Relaxed point defects in ScGaS3 (Cmc21)

Each is one defect in a periodic cell, named by the atoms that it adds and removes. Nearby atoms may have rearranged, and its site needn't be the most stable one. Unless it was free, the lattice is the bulk crystal's, which may come from another functional.

S in place of one Sc atom (Ga10S31Sc9, charge -3), relaxed in r2SCAN+rVV10:
50
Lattice="7.4048 0 -6.1021 5.5536 9.6161 0 5.5536 -9.6161 6.1021" pbc="T T T"
Sc 9.29 3.291 -4.44
Ga 9.287 7.532 -4.036
Ga 13.013 7.493 -4.025
S 11.132 2.198 -3.181
S 5.603 -1.145 -3.092
S 7.425 2.213 -3.145
S 9.307 -1.208 -3.042
S 12.998 5.429 -2.978
S 9.271 5.469 -3.016
Sc 13.038 -3.277 -1.454
Sc 7.449 6.377 -1.379
Sc 11.152 6.414 -1.416
Sc 9.304 -3.332 -1.335
Ga 3.774 2.198 -0.94
Ga 7.484 2.226 -0.92
Ga 11.256 2.237 -0.9
Ga 14.738 2.188 -0.881
S 12.982 0.962 -0.301
S 3.724 -2.008 -0.162
S 7.464 -2.036 -0.154
S 10.971 4.376 -0.161
S 5.591 7.576 -0.152
S 11.165 -2.119 -0.138
S 14.83 -2.064 -0.149
S 5.636 1.249 0.05
S 9.333 1.232 -0.039
S 9.246 -5.358 0.107
S 12.949 -5.413 0.079
S 1.924 1.226 0.108
S 3.749 4.291 0.125
S 7.457 4.293 0.137
S 16.568 1.17 0.171
Sc 10.952 -6.391 1.731
Sc 9.484 3.193 1.701
Sc 5.623 3.253 1.691
Ga 3.731 -2.173 2.065
Ga 7.413 -2.216 2.075
Ga 11.144 -2.152 2.082
S 11.802 2.882 2.163
S 9.28 -7.559 3.01
S 5.569 -1.203 2.999
S 9.267 -1.212 3.008
S 12.985 -1.179 3.048
S 7.458 2.218 2.967
S 3.735 -4.221 3.138
S 7.482 -4.186 3.186
S 11.154 -4.208 3.171
S 10.802 1.462 3.213
Sc 9.253 -3.228 4.679
Ga 5.507 -7.568 5.349

S in place of one Sc atom (Ga10S31Sc9, charge -2, atomic moments summing to 0.7 μB), relaxed in r2SCAN+rVV10:
50
Lattice="7.4048 0 -6.1021 5.5536 9.6161 0 5.5536 -9.6161 6.1021" pbc="T T T"
Sc 9.294 3.301 -4.432
Ga 9.287 7.543 -4.042
Ga 13.01 7.475 -4.028
S 11.139 2.121 -3.22
S 5.608 -1.139 -3.1
S 7.444 2.193 -3.148
S 9.308 -1.225 -3.044
S 12.993 5.414 -2.961
S 9.271 5.476 -3.021
Sc 13.038 -3.27 -1.443
Sc 7.451 6.384 -1.376
Sc 11.146 6.446 -1.429
Sc 9.305 -3.313 -1.343
Ga 11.144 2.308 -0.996
Ga 3.785 2.187 -0.938
Ga 7.455 2.212 -0.924
Ga 14.765 2.279 -0.876
S 3.723 -1.997 -0.159
S 7.461 -2.04 -0.15
S 14.828 -2.041 -0.158
S 10.932 4.399 -0.157
S 5.584 7.561 -0.153
S 11.169 -2.104 -0.143
S 12.914 1.165 -0.134
S 9.32 1.23 -0.042
S 12.962 -5.405 0.099
S 9.266 -5.316 0.147
S 1.935 1.21 0.107
S 5.634 1.237 0.071
S 16.575 1.186 0.124
S 3.75 4.28 0.123
S 7.461 4.279 0.147
Sc 9.473 3.194 1.662
Sc 5.623 3.27 1.683
Sc 10.979 -6.388 1.75
Ga 3.737 -2.182 2.066
Ga 7.405 -2.248 2.075
Ga 11.141 -2.181 2.077
S 11.921 2.693 2.061
S 9.335 -7.608 3.012
S 5.574 -1.209 3.016
S 9.263 -1.239 3.003
S 12.97 -1.176 3.041
S 7.445 2.197 2.981
S 3.754 -4.251 3.128
S 7.461 -4.231 3.19
S 11.156 -4.224 3.185
S 10.764 1.527 3.216
Sc 9.246 -3.239 4.682
Ga 5.552 -7.552 5.39

S in place of one Ga atom (Ga9S31Sc10, charge +3), loosely relaxed in r2SCAN+rVV10:
50
Lattice="7.4048 0 -6.1021 5.5536 9.6161 0 5.5536 -9.6161 6.1021" pbc="T T T"
Sc 9.364 3.358 -4.49
Ga 9.265 7.486 -4.02
Ga 12.952 7.454 -3.988
S 11.111 1.995 -3.238
S 5.555 -1.214 -3.019
S 9.236 -1.208 -3.018
S 7.419 2.058 -2.918
S 9.254 5.378 -2.943
S 12.968 5.352 -2.914
Sc 7.396 6.502 -1.495
Sc 12.957 -3.217 -1.358
Sc 11.097 6.388 -1.362
Sc 9.244 -3.209 -1.343
Ga 3.629 2.275 -1.017
Ga 11.253 2.253 -1.041
Ga 14.826 2.089 -0.905
S 7.43 2.212 -0.941
S 3.673 -2.148 -0.096
S 7.378 -2.093 -0.101
S 14.808 -2.055 -0.134
S 11.091 -2.027 -0.134
S 5.794 1.244 -0.116
S 9.036 1.225 -0.139
S 5.573 7.481 -0.108
S 12.922 1.158 0.021
S 7.437 4.102 -0.007
S 9.201 -5.41 0.112
S 1.904 1.225 0.065
S 16.693 1.187 0.122
S 3.822 4.244 0.13
S 11.051 4.189 0.135
S 12.97 -5.415 0.154
Sc 11.01 -6.277 1.619
Sc 7.384 -6.398 1.709
Sc 9.31 3.248 1.842
Sc 5.579 3.26 1.821
Ga 3.684 -2.159 2.13
Ga 7.382 -2.195 2.122
Ga 11.087 -2.136 2.083
S 9.279 -7.6 2.908
S 11.108 1.982 2.945
S 9.234 -1.191 3.044
S 12.953 -1.159 3.02
S 7.427 2.026 2.956
S 5.537 -1.214 3.068
S 3.673 -4.26 3.197
S 7.39 -4.277 3.205
S 11.106 -4.233 3.162
Sc 9.248 -3.177 4.695
Ga 5.552 -7.5 5.183

S in place of one Ga atom (Ga9S31Sc10, charge +1), relaxed in r2SCAN+rVV10:
50
Lattice="7.4048 0 -6.1021 5.5536 9.6161 0 5.5536 -9.6161 6.1021" pbc="T T T"
Sc 9.32 3.271 -4.472
Ga 12.945 7.39 -3.971
Ga 9.234 7.383 -3.933
S 7.419 1.697 -3.288
S 11.148 2.031 -3.272
S 5.534 -1.254 -3.011
S 9.254 -1.261 -3.018
S 9.229 5.29 -2.843
S 12.911 5.353 -2.823
S 7.41 2.352 -1.354
Sc 9.259 -3.23 -1.334
Sc 12.983 -3.221 -1.319
Sc 11.091 6.416 -1.309
Sc 7.413 6.383 -1.238
Ga 11.135 2.284 -1.068
Ga 14.776 2.111 -0.96
Ga 3.706 2.265 -1.037
S 5.83 1.356 -0.271
S 8.982 1.383 -0.286
S 7.412 -2.079 -0.07
S 11.109 -2.096 -0.058
S 14.827 -2.105 -0.054
S 3.729 -1.972 -0.075
S 5.524 7.598 -0.089
S 1.915 1.227 -0.03
S 12.861 1.198 -0.025
S 16.663 1.187 0.014
S 9.223 -5.421 0.111
S 12.969 -5.421 0.134
S 11.077 4.24 0.135
S 3.749 4.251 0.127
S 7.424 4.595 0.533
Sc 11.06 -6.359 1.61
Sc 7.359 -6.401 1.686
Sc 5.654 3.332 1.709
Sc 9.191 3.327 1.729
Ga 3.721 -2.207 2.143
Ga 7.41 -2.21 2.148
Ga 11.137 -2.237 2.161
S 9.258 -7.592 2.87
S 7.407 1.997 2.916
S 11.058 2.028 2.889
S 5.569 -1.226 3.104
S 9.275 -1.242 3.076
S 12.959 -1.249 3.118
S 7.413 -4.287 3.218
S 11.147 -4.327 3.249
S 3.75 -4.255 3.276
Sc 9.268 -3.213 4.741
Ga 5.554 -7.482 5.115

S in place of one Ga atom (Ga9S31Sc10, charge +2, atomic moments summing to 0.7 μB), relaxed in r2SCAN+rVV10:
50
Lattice="7.4048 0 -6.1021 5.5536 9.6161 0 5.5536 -9.6161 6.1021" pbc="T T T"
Sc 9.324 3.306 -4.477
Ga 9.244 7.42 -3.971
Ga 12.953 7.437 -3.985
S 11.117 2.007 -3.258
S 7.408 1.83 -3.159
S 5.542 -1.239 -3.017
S 9.254 -1.23 -3.016
S 9.238 5.323 -2.87
S 12.95 5.36 -2.888
Sc 9.257 -3.223 -1.339
Sc 12.977 -3.229 -1.345
Sc 11.098 6.402 -1.334
Sc 7.412 6.465 -1.343
S 7.413 2.289 -1.17
Ga 11.176 2.258 -1.055
Ga 3.663 2.272 -1.028
Ga 14.792 2.096 -0.931
S 5.811 1.308 -0.212
S 9.002 1.312 -0.221
S 7.402 -2.089 -0.087
S 11.109 -2.09 -0.087
S 14.818 -2.097 -0.089
S 3.724 -2.007 -0.093
S 5.543 7.582 -0.104
S 1.905 1.223 0.015
S 12.881 1.174 -0.002
S 9.21 -5.418 0.108
S 12.962 -5.421 0.132
S 16.669 1.18 0.067
S 3.774 4.247 0.131
S 11.066 4.216 0.126
S 7.425 4.458 0.358
Sc 11.038 -6.321 1.617
Sc 7.367 -6.402 1.692
Sc 5.604 3.287 1.769
Sc 9.253 3.277 1.784
Ga 3.717 -2.165 2.13
Ga 7.407 -2.21 2.135
Ga 11.123 -2.212 2.133
S 9.263 -7.594 2.886
S 7.412 2.01 2.937
S 11.085 2.001 2.915
S 5.569 -1.221 3.093
S 9.266 -1.229 3.061
S 12.957 -1.205 3.065
S 3.707 -4.25 3.212
S 7.409 -4.288 3.211
S 11.145 -4.3 3.236
Sc 9.264 -3.202 4.723
Ga 5.546 -7.5 5.148

Sc in place of one S atom (Ga10S29Sc11, charge +1), loosely relaxed in r2SCAN+rVV10:
50
Lattice="7.4048 0 -6.1021 5.5536 9.6161 0 5.5536 -9.6161 6.1021" pbc="T T T"
Sc 9.287 3.178 -4.428
Ga 12.965 7.489 -3.974
Ga 9.34 7.398 -3.926
S 7.383 2.128 -3.191
S 11.075 2.141 -3.088
S 5.567 -1.201 -2.975
S 9.256 -1.177 -2.997
S 9.228 5.373 -2.914
S 12.951 5.402 -2.948
Sc 9.205 -3.274 -1.415
Sc 12.931 -3.302 -1.414
Sc 7.43 6.299 -1.27
Sc 11.121 6.305 -1.313
Ga 3.698 2.199 -1.049
Ga 7.36 2.188 -0.97
Ga 11.24 1.818 -0.778
Ga 14.651 1.843 -0.79
S 3.714 -2.074 -0.104
S 7.413 -2.099 -0.082
S 11.15 -1.94 -0.066
S 14.75 -1.917 -0.072
S 1.9 1.214 -0.055
S 5.497 1.231 -0.054
S 5.587 7.581 -0.114
S 9.096 1.176 0.037
S 16.821 1.208 -0.037
S 9.265 -5.376 0.073
S 13.009 -5.359 0.057
S 11.082 4.167 0.096
S 3.701 4.268 0.101
S 7.378 4.252 0.165
Sc 12.946 -0.076 0.512
Sc 11.127 -6.415 1.533
Sc 7.41 -6.103 1.627
Sc 9.221 3.136 1.651
Sc 5.526 3.152 1.726
Ga 3.68 -2.141 2.127
Ga 7.409 -2.064 2.138
Ga 11.034 -2.214 2.177
S 9.197 -7.51 2.787
S 11.227 2.045 2.78
S 12.959 -1.105 2.945
S 7.383 2.141 3.018
S 5.535 -1.163 3.125
S 9.257 -1.153 3.129
S 3.708 -4.224 3.18
S 7.439 -4.157 3.224
S 11.123 -4.236 3.201
Sc 9.317 -3.216 4.776
Ga 5.636 -7.464 5.045

Sc in place of one S atom (Ga10S29Sc11, charge +3), loosely relaxed in r2SCAN+rVV10:
50
Lattice="7.4048 0 -6.1021 5.5536 9.6161 0 5.5536 -9.6161 6.1021" pbc="T T T"
Sc 7.435 0.068 -4.665
Sc 9.38 3.453 -4.387
Ga 9.216 7.575 -3.989
Ga 12.961 6.942 -3.927
S 11.055 2.077 -3.182
S 5.71 -1.214 -3.111
S 9.128 -1.232 -3.132
S 9.342 5.503 -2.89
S 12.972 5.141 -2.697
Ga 7.429 2.287 -1.475
Sc 9.285 -3.227 -1.256
Sc 12.925 -3.127 -1.346
Sc 7.493 6.374 -1.327
Sc 11.157 6.387 -1.201
Ga 3.844 2.204 -0.916
Ga 11.074 2.179 -0.939
Ga 14.668 2.196 -0.912
S 3.729 -1.951 -0.121
S 7.441 -1.996 -0.077
S 11.086 -1.989 -0.075
S 14.806 -1.977 -0.101
S 5.668 1.219 -0.106
S 9.162 1.324 -0.099
S 5.547 7.56 0
S 12.903 1.216 0.09
S 1.768 1.354 0.089
S 7.352 4.308 0.142
S 11.176 -8.281 0.15
S 9.255 -5.377 0.198
S 3.743 4.275 0.153
S 11.118 4.267 0.177
S 12.947 -5.258 0.276
Sc 5.637 3.082 1.632
Sc 9.188 3.262 1.608
Sc 7.341 -6.37 1.768
Sc 11.032 -6.183 1.782
Ga 3.766 -2.125 2.096
Ga 7.397 -2.063 2.155
Ga 11.113 -2.042 2.152
S 9.272 -7.531 2.979
S 7.457 2.013 2.999
S 11.042 2.094 2.975
S 5.535 -1.105 3.104
S 9.259 -1.132 3.144
S 3.668 -4.161 3.201
S 7.363 -4.179 3.208
S 11.123 -4.145 3.246
S 12.962 -1.13 3.159
Sc 9.173 -3.188 4.693
Ga 5.52 -7.198 5.148

Sc in place of one S atom (Ga10S29Sc11, charge +5), loosely relaxed in r2SCAN+rVV10:
50
Lattice="7.4048 0 -6.1021 5.5536 9.6161 0 5.5536 -9.6161 6.1021" pbc="T T T"
Sc 7.446 -0.068 -4.908
Sc 9.463 3.598 -4.581
Ga 12.947 6.927 -3.92
S 5.733 -1.187 -3.177
S 9.102 -1.199 -3.199
S 10.899 2.121 -3.153
S 9.381 5.501 -2.934
S 12.981 5.148 -2.663
Sc 12.934 -3.056 -1.373
Sc 7.513 6.354 -1.433
Sc 9.281 -3.129 -1.269
Sc 11.152 6.415 -1.209
Ga 3.857 2.223 -0.985
Ga 14.651 2.139 -0.921
Ga 11.09 2.245 -0.917
Ga 7.434 2.029 -0.426
S 3.693 -1.978 -0.16
S 14.839 -1.964 -0.138
S 7.419 -1.929 -0.108
S 11.094 -1.95 -0.089
S 5.563 7.402 -0.04
S 11.185 -8.234 0.124
S 9.12 -5.353 0.078
S 5.508 1.055 0.058
S 9.345 1.136 0.103
S 12.881 1.202 0.084
S 1.794 1.411 0.06
S 3.893 4.276 0.075
S 12.943 -5.213 0.231
S 7.369 4.191 0.196
S 11.07 4.28 0.199
Sc 10.893 -6.043 1.57
Sc 7.346 -6.374 1.758
Sc 5.542 3.097 1.837
Sc 9.274 3.339 1.815
Ga 3.755 -2.082 2.061
Ga 7.384 -2.046 2.122
Ga 11.127 -2.038 2.135
Ga 14.791 -2.019 2.074
S 9.356 -7.524 2.92
S 7.459 1.978 2.99
S 11.085 2.038 2.974
S 5.522 -1.068 3.069
S 9.263 -1.137 3.112
S 12.981 -1.138 3.148
S 7.331 -4.172 3.163
S 11.143 -4.174 3.197
S 3.653 -4.11 3.208
Sc 9.154 -3.194 4.609
Ga 5.535 -7.158 5.125

Sc in place of one S atom (Ga10S29Sc11, charge -1), loosely relaxed in r2SCAN+rVV10:
50
Lattice="7.4048 0 -6.1021 5.5536 9.6161 0 5.5536 -9.6161 6.1021" pbc="T T T"
Sc 9.29 3.208 -4.434
Ga 12.989 7.461 -3.97
Ga 9.363 7.442 -3.912
S 7.388 2.165 -3.175
S 11.075 2.161 -3.104
S 5.607 -1.203 -2.954
S 9.283 -1.194 -3.011
S 9.231 5.395 -2.935
S 12.971 5.387 -2.94
Sc 9.294 -3.266 -1.391
Sc 12.961 -3.195 -1.365
Sc 7.392 6.339 -1.315
Sc 11.152 6.287 -1.321
Ga 3.705 2.226 -1.04
Ga 7.355 2.214 -0.954
Ga 11.247 1.766 -0.785
Ga 14.625 1.792 -0.783
S 3.717 -2.11 -0.107
S 7.408 -2.14 -0.069
S 14.808 -1.884 -0.053
S 1.896 1.238 -0.064
S 5.567 7.542 -0.098
S 11.096 -1.946 -0.048
S 5.495 1.239 -0.046
S 9.07 1.173 0.039
S 16.832 1.219 -0.019
S 9.271 -5.395 0.071
S 13.009 -5.343 0.057
S 11.077 4.142 0.075
S 3.712 4.276 0.106
S 7.38 4.277 0.157
Sc 12.938 -0.114 0.482
Sc 11.125 -6.388 1.528
Sc 7.409 -6.183 1.598
Sc 9.226 3.156 1.641
Sc 5.535 3.175 1.729
Ga 3.693 -2.186 2.125
Ga 7.383 -2.122 2.149
Ga 11.013 -2.194 2.191
S 9.228 -7.525 2.808
S 11.203 2.017 2.791
S 12.958 -1.116 2.97
S 7.389 2.164 3.018
S 5.53 -1.137 3.099
S 9.219 -1.149 3.112
S 3.744 -4.25 3.167
S 7.399 -4.208 3.203
S 11.097 -4.23 3.18
Sc 9.209 -3.187 4.754
Ga 5.62 -7.428 5.046

Sc in place of one S atom (Ga10S29Sc11, charge -3), loosely relaxed in r2SCAN+rVV10:
50
Lattice="7.4048 0 -6.1021 5.5536 9.6161 0 5.5536 -9.6161 6.1021" pbc="T T T"
Sc 9.245 3.049 -4.346
Ga 12.99 7.368 -4.052
Ga 9.352 7.508 -4.058
S 9.244 -1.252 -3.074
S 5.598 -1.244 -3.081
S 7.392 1.876 -3.074
S 11.158 1.941 -3.122
S 9.245 5.265 -2.988
S 12.95 5.308 -2.98
Sc 12.97 -3.384 -1.696
Sc 9.283 -3.344 -1.43
Sc 7.386 6.26 -1.42
Sc 11.085 6.294 -1.429
Ga 7.392 2.039 -0.889
Ga 11.143 2.065 -0.922
Ga 3.629 2.157 -0.886
Ga 14.856 2.166 -0.914
Ga 12.984 -6.119 -0.491
S 11.192 -2.316 -0.181
S 14.735 -2.28 -0.221
S 3.671 -2.126 -0.201
S 7.405 -2.113 -0.221
S 5.54 7.454 -0.159
S 11.269 -8.181 -0.137
S 1.642 1.462 -0.104
S 5.494 1.13 0.045
S 9.296 1.095 0.049
S 12.999 1.117 0.029
S 9.192 -5.4 0.145
S 7.41 4.14 0.112
S 11.118 4.169 0.06
S 3.762 4.225 0.175
Sc 12.98 -3.921 1.25
Sc 11.107 -6.57 1.715
Sc 7.362 -6.493 1.707
Sc 9.32 3.134 1.681
Sc 5.547 3.155 1.68
Ga 3.671 -2.162 2.014
Ga 7.402 -2.177 1.996
Ga 10.993 -2.111 2.065
S 5.551 -1.233 2.948
S 9.219 -7.623 3.002
S 3.618 -4.259 2.97
S 7.495 -4.26 2.97
S 12.941 -1.336 3.015
S 9.216 -1.209 3.044
S 7.413 2.05 2.951
S 11.106 -4.346 3.078
S 11.097 2.442 3.195
Sc 9.232 -3.35 4.674

Sc in place of one S atom (Ga10S29Sc11, charge +2, atomic moments summing to 0.7 μB), loosely relaxed in r2SCAN+rVV10:
50
Lattice="7.4048 0 -6.1021 5.5536 9.6161 0 5.5536 -9.6161 6.1021" pbc="T T T"
Sc 9.279 3.183 -4.44
Ga 12.97 7.488 -3.975
Ga 9.345 7.393 -3.909
S 7.393 2.087 -3.21
S 11.11 2.093 -3.127
S 5.57 -1.19 -2.98
S 9.256 -1.173 -2.992
S 9.241 5.367 -2.904
S 12.951 5.395 -2.949
Sc 9.193 -3.253 -1.426
Sc 12.925 -3.324 -1.407
Sc 7.438 6.297 -1.267
Sc 11.132 6.351 -1.321
Ga 7.404 2.147 -0.986
Ga 3.687 2.156 -1.045
Ga 11.258 2.002 -0.857
Ga 14.619 2.018 -0.875
S 3.716 -2.073 -0.097
S 7.424 -2.081 -0.069
S 11.151 -1.934 -0.058
S 14.744 -1.922 -0.058
S 5.526 1.212 -0.064
S 16.689 1.208 -0.052
S 5.596 7.584 -0.111
S 1.868 1.197 -0.04
S 9.219 1.185 0.021
S 9.236 -5.383 0.079
S 12.976 -5.387 0.072
S 3.693 4.242 0.082
S 7.411 4.222 0.138
S 11.114 4.186 0.109
Sc 12.951 -0.142 0.535
Sc 11.112 -6.427 1.575
Sc 7.408 -6.101 1.707
Sc 5.537 3.173 1.674
Sc 9.237 3.16 1.665
Ga 3.681 -2.132 2.134
Ga 11.028 -2.219 2.19
Ga 7.406 -2.052 2.153
S 9.182 -7.555 2.788
S 11.21 2.04 2.801
S 12.959 -1.095 2.951
S 7.373 2.077 2.96
S 9.262 -1.153 3.143
S 3.7 -4.229 3.184
S 11.123 -4.243 3.205
S 7.445 -4.149 3.249
S 5.531 -1.172 3.152
Sc 9.329 -3.215 4.788
Ga 5.582 -7.491 5.067

Sc in place of one S atom (Ga10S29Sc11, charge +4, atomic moments summing to 0.5 μB), loosely relaxed in r2SCAN+rVV10:
50
Lattice="7.4048 0 -6.1021 5.5536 9.6161 0 5.5536 -9.6161 6.1021" pbc="T T T"
Sc 7.437 -0.008 -4.789
Sc 9.442 3.525 -4.489
Ga 12.954 6.93 -3.928
S 9.118 -1.22 -3.169
S 10.985 2.095 -3.16
S 5.722 -1.205 -3.143
S 9.359 5.497 -2.91
S 12.975 5.142 -2.683
Sc 12.928 -3.09 -1.36
Sc 7.506 6.366 -1.38
Sc 9.281 -3.171 -1.272
Sc 11.155 6.396 -1.205
Ga 3.855 2.207 -0.953
Ga 7.427 2.233 -0.988
Ga 11.074 2.197 -0.918
Ga 14.656 2.16 -0.915
S 3.713 -1.965 -0.14
S 7.428 -1.962 -0.096
S 11.088 -1.968 -0.085
S 14.821 -1.972 -0.119
S 5.607 1.151 -0.018
S 9.229 1.248 0.023
S 5.551 7.487 -0.027
S 11.182 -8.257 0.14
S 9.181 -5.363 0.132
S 12.891 1.203 0.094
S 1.786 1.381 0.076
S 3.823 4.276 0.109
S 7.358 4.282 0.204
S 11.091 4.268 0.185
S 12.95 -5.236 0.261
Sc 10.946 -6.105 1.663
Sc 5.605 3.076 1.737
Sc 9.227 3.287 1.714
Sc 7.335 -6.374 1.763
Ga 3.762 -2.115 2.079
Ga 7.389 -2.057 2.134
Ga 11.12 -2.043 2.141
Ga 14.782 -2.033 2.095
S 9.311 -7.527 2.947
S 7.464 1.976 3.002
S 11.066 2.06 2.982
S 5.527 -1.089 3.082
S 9.26 -1.135 3.123
S 7.343 -4.178 3.184
S 11.137 -4.161 3.224
S 3.664 -4.145 3.208
S 12.971 -1.136 3.152
Sc 9.159 -3.19 4.644
Ga 5.532 -7.175 5.141

Sc in place of one S atom (Ga10S29Sc11, charge -2, atomic moments summing to 0.6 μB), loosely relaxed in r2SCAN+rVV10:
50
Lattice="7.4048 0 -6.1021 5.5536 9.6161 0 5.5536 -9.6161 6.1021" pbc="T T T"
Sc 9.308 3.118 -4.367
Ga 12.993 7.343 -4.053
Ga 9.372 7.566 -4.042
S 11.152 1.945 -3.154
S 9.24 -1.266 -3.079
S 5.631 -1.239 -3.055
S 7.412 2.006 -3.115
S 9.263 5.32 -2.992
S 12.955 5.287 -2.966
Sc 12.958 -3.347 -1.667
Sc 9.278 -3.333 -1.434
Sc 7.383 6.293 -1.41
Sc 11.107 6.293 -1.414
Ga 7.396 2.078 -0.914
Ga 11.139 2.056 -0.944
Ga 3.646 2.157 -0.896
Ga 14.85 2.153 -0.918
Ga 12.977 -6.365 -0.669
S 11.183 -2.314 -0.169
S 14.734 -2.266 -0.204
S 3.688 -2.153 -0.172
S 7.411 -2.109 -0.203
S 5.525 7.464 -0.154
S 11.27 -8.195 -0.096
S 1.649 1.449 -0.081
S 5.509 1.126 0.01
S 9.287 1.095 0.025
S 12.989 1.101 0.023
S 9.202 -5.409 0.146
S 11.11 4.144 0.062
S 7.416 4.157 0.118
S 3.779 4.223 0.153
Sc 12.977 -3.841 1.311
Sc 7.355 -6.497 1.683
Sc 11.049 -6.519 1.715
Sc 5.574 3.145 1.668
Sc 9.282 3.125 1.659
Ga 3.666 -2.2 2.039
Ga 7.394 -2.205 2.007
Ga 10.98 -2.077 2.093
S 7.413 2.023 2.949
S 9.212 -7.626 2.982
S 3.635 -4.299 3.022
S 7.466 -4.288 3.005
S 5.546 -1.25 2.956
S 12.95 -1.313 3.045
S 11.095 -4.319 3.092
S 9.187 -1.207 3.06
S 11.085 2.369 3.165
Sc 9.221 -3.341 4.673

Ga in place of one S atom (Ga11S29Sc10, charge +1), relaxed in r2SCAN+rVV10:
50
Lattice="7.4048 0 -6.1021 5.5536 9.6161 0 5.5536 -9.6161 6.1021" pbc="T T T"
Sc 9.261 3.268 -4.429
Ga 9.25 7.523 -3.901
Ga 12.93 7.489 -3.906
S 7.394 2.118 -3.196
S 11.075 2.117 -3.244
S 5.545 -1.21 -2.897
S 9.225 -1.192 -2.9
S 9.212 5.419 -2.916
S 12.958 5.389 -2.918
Sc 9.24 -3.337 -1.331
Sc 12.921 -3.249 -1.28
Sc 11.091 6.255 -1.317
Sc 7.406 6.437 -1.327
Ga 13.035 0.378 -0.961
Ga 10.969 1.704 -0.997
Ga 14.989 1.833 -0.998
Ga 7.337 2.232 -0.984
Ga 3.693 2.261 -0.997
S 11.325 -8.432 0.049
S 9.222 -5.589 0.011
S 7.389 -2.235 -0.004
S 3.749 -2.084 -0.039
S 11.074 -2.076 -0.045
S 14.718 -1.917 -0.047
S 9.044 1.13 0.033
S 1.9 1.263 -0.028
S 5.502 1.274 -0.045
S 11.208 3.946 -0.035
S 5.585 7.625 -0.032
S 12.963 -5.341 0.102
S 3.702 4.33 0.124
S 7.418 4.296 0.109
Sc 11.105 -6.353 1.637
Sc 9.292 3.231 1.569
Sc 5.557 3.255 1.659
Sc 7.414 -6.05 1.77
Ga 3.597 -2.133 2.171
Ga 11.123 -2.11 2.196
Ga 7.478 -2.009 2.199
S 9.198 -7.438 2.865
S 7.472 2.172 2.858
S 11.194 2.172 2.86
S 12.952 -1.113 3.133
S 3.749 -4.2 3.182
S 11.066 -4.178 3.224
S 5.536 -1.094 3.166
S 9.293 -1.072 3.158
S 7.422 -4.084 3.283
Sc 9.291 -3.109 4.844
Ga 5.648 -7.419 5.094

Ga in place of one S atom (Ga11S29Sc10, charge +3), loosely relaxed in r2SCAN+rVV10:
50
Lattice="7.4048 0 -6.1021 5.5536 9.6161 0 5.5536 -9.6161 6.1021" pbc="T T T"
Sc 9.258 3.258 -4.424
Ga 12.944 7.495 -3.96
Ga 9.251 7.519 -3.94
S 11.139 1.986 -3.223
S 7.411 2.08 -3.163
S 5.552 -1.165 -2.991
S 9.245 -1.17 -2.977
S 9.257 5.411 -2.929
S 12.968 5.401 -2.902
Sc 12.945 -3.386 -1.354
Sc 9.23 -3.191 -1.378
Sc 11.106 6.409 -1.367
Sc 7.424 6.417 -1.349
Ga 10.736 2.294 -1.116
Ga 15.184 2.336 -1.103
Ga 3.686 2.19 -0.948
Ga 7.317 2.182 -0.946
Ga 12.965 -0.081 -0.693
S 3.731 -2.059 -0.075
S 7.409 -2.075 -0.065
S 11.188 -1.974 -0.108
S 14.712 -1.955 -0.107
S 5.583 7.613 -0.08
S 5.511 1.234 0.043
S 9.184 1.178 0.015
S 16.706 1.194 0.037
S 9.193 -5.437 0.107
S 12.941 -5.41 0.135
S 1.887 1.2 0.058
S 11.189 4.132 0.098
S 3.685 4.291 0.117
S 7.432 4.259 0.128
Sc 5.55 3.321 1.645
Sc 11.114 -6.364 1.745
Sc 9.256 3.219 1.667
Sc 7.409 -6.202 1.867
Ga 3.62 -2.17 2.132
Ga 7.482 -2.063 2.146
Ga 11.143 -2.086 2.163
S 9.219 -7.538 2.912
S 7.378 1.998 2.89
S 11.141 2.089 2.917
S 5.538 -1.209 3.124
S 9.29 -1.108 3.116
S 12.972 -1.121 3.113
S 3.689 -4.252 3.193
S 7.457 -4.153 3.229
S 11.096 -4.174 3.18
Sc 9.317 -3.14 4.787
Ga 5.631 -7.508 5.161

Ga in place of one S atom (Ga11S29Sc10, charge +5), loosely relaxed in r2SCAN+rVV10:
50
Lattice="7.4048 0 -6.1021 5.5536 9.6161 0 5.5536 -9.6161 6.1021" pbc="T T T"
Sc 9.278 3.216 -4.378
Ga 12.91 7.559 -3.962
Ga 9.255 7.501 -3.85
S 11.171 1.998 -3.17
S 7.41 2.046 -3.134
S 5.529 -1.095 -2.996
S 9.201 -1.088 -2.949
S 9.265 5.403 -2.861
S 12.916 5.457 -2.902
Sc 12.951 -3.848 -1.551
Sc 9.14 -3.164 -1.427
Sc 7.454 6.454 -1.293
Sc 11.097 6.482 -1.332
Ga 10.538 2.543 -1.188
Ga 15.381 2.555 -1.184
Ga 12.997 -1.025 -0.877
Ga 3.661 2.187 -0.934
Ga 7.264 2.187 -0.923
S 11.22 -2.11 -0.094
S 14.731 -2.142 -0.076
S 3.734 -1.915 -0.083
S 7.416 -1.934 -0.091
S 5.586 7.668 -0.081
S 9.19 1.232 -0.013
S 16.646 1.196 0.029
S 9.251 -5.343 0.125
S 1.911 1.153 0.106
S 5.48 1.258 0.093
S 11.168 4.226 0.131
S 3.636 4.307 0.117
S 7.404 4.284 0.131
S 12.939 -5.462 0.24
Sc 9.215 3.213 1.642
Sc 5.532 3.378 1.65
Sc 11.096 -6.421 1.806
Sc 7.424 -6.198 1.829
Ga 3.488 -2.098 2.087
Ga 7.619 -2.017 2.093
Ga 11.204 -2.096 2.229
S 9.173 -7.557 2.922
S 7.358 2.023 2.92
S 5.561 -1.183 3.023
S 11.12 2.305 3.03
S 3.575 -4.2 3.093
S 7.569 -4.111 3.125
S 9.365 -1.07 3.132
S 12.995 -1.069 3.111
S 11.174 -4.187 3.2
Sc 9.43 -3.185 4.753
Ga 5.643 -7.603 5.256
